Relaxed surfaces of Hg2CdZnS4 (I-42m)

Miller indices refer to the conventional cell with roughly a = 5.8 Å, c = 11.6 Å. A slab's termination, or an adsorbate's site, needn't be the most stable one. Unless it was free, the lattice is the bulk crystal's, which may come from another functional.

A (102) slab (9 Cd, 18 Hg, 36 S and 9 Zn atoms), relaxed in r2SCAN+rVV10 with the first 24 atoms held:
72
Lattice="5.7219 0 0 0 16.1214 0 0 0 30.7361" pbc="T T F"
S 1.511 10.009 13.235
S 1.35 1.835 13.348
Hg 0 3.968 13.353
Cd 0 7.998 13.353
Hg 0 12.028 13.353
S 1.35 14.161 13.358
Zn 0 16.059 13.353
S 1.511 5.986 13.47
S 4.372 16.039 15.25
Hg 2.861 1.937 15.368
S 4.211 4.069 15.373
Zn 2.861 5.967 15.368
S 4.211 7.865 15.363
Hg 2.861 9.997 15.368
Cd 2.861 14.028 15.368
S 4.372 12.016 15.486
S 1.511 5.948 17.266
Cd 0 3.936 17.383
Hg 0 7.967 17.383
S 1.35 10.099 17.388
Zn 0 11.997 17.383
S 1.35 13.894 17.379
Hg 0 16.027 17.383
S 1.511 1.925 17.501
S 4.321 8.038 6.916
S 4.217 15.95 6.996
S 4.384 12.26 7.078
S 4.599 4.013 7.195
Hg 3.276 2.01 7.705
Cd 3.216 5.983 7.732
Hg 3.283 10.155 7.677
Zn 3.229 14.066 7.755
Hg 5.662 8.034 9.028
Hg 5.716 16.095 8.983
Zn 0.012 3.988 9.206
Cd 0.007 12.067 9.216
S 1.54 14.081 9.242
S 1.367 2.086 9.322
S 1.334 5.904 9.328
S 1.497 10.025 9.432
S 4.4 3.973 11.153
S 4.275 8.166 11.269
Zn 2.855 10.01 11.342
S 4.221 11.905 11.283
Cd 2.894 1.934 11.36
Hg 2.922 6.039 11.37
Hg 2.96 14.114 11.413
S 4.494 16.099 11.367
Hg 2.96 13.941 19.323
Zn 2.855 1.924 19.394
Hg 2.922 5.895 19.366
Cd 2.894 10 19.377
S 4.494 11.956 19.369
S 4.221 0.029 19.453
S 4.275 3.768 19.467
S 4.4 7.961 19.583
S 1.497 1.909 21.305
S 1.334 6.03 21.408
S 1.367 9.848 21.414
Zn 0.012 7.946 21.53
S 1.54 13.974 21.494
Cd 0.007 15.989 21.52
Hg 5.662 3.9 21.708
Hg 5.716 11.96 21.753
Cd 3.216 5.951 23.004
Hg 3.276 9.924 23.031
Zn 3.229 13.99 22.981
Hg 3.283 1.78 23.059
S 4.599 7.921 23.541
S 4.217 12.105 23.74
S 4.384 15.796 23.658
S 4.321 3.896 23.82
